Relaxed crystal structures

Cd3ZnSe4 (P-43m), relaxed in HSEsol:
{"group": "P-43m", "cell": {"a": 5.958}, "sites": [["Cd", "3c", 0, 0.5, 0.5], ["Zn", "1a", 0, 0, 0], ["Se", "4e", 0.2384, 0.2384, 0.2384]]}

Hg3ZnSe4 (P-43m), relaxed in HSEsol:
{"group": "P-43m", "cell": {"a": 5.98}, "sites": [["Hg", "3c", 0, 0.5, 0.5], ["Zn", "1a", 0, 0, 0], ["Se", "4e", 0.2375, 0.2375, 0.2375]]}

Hg3ZnTe4 (P-43m), relaxed in HSEsol:
{"group": "P-43m", "cell": {"a": 6.374}, "sites": [["Hg", "3c", 0, 0.5, 0.5], ["Zn", "1a", 0, 0, 0], ["Te", "4e", 0.2402, 0.2402, 0.2402]]}
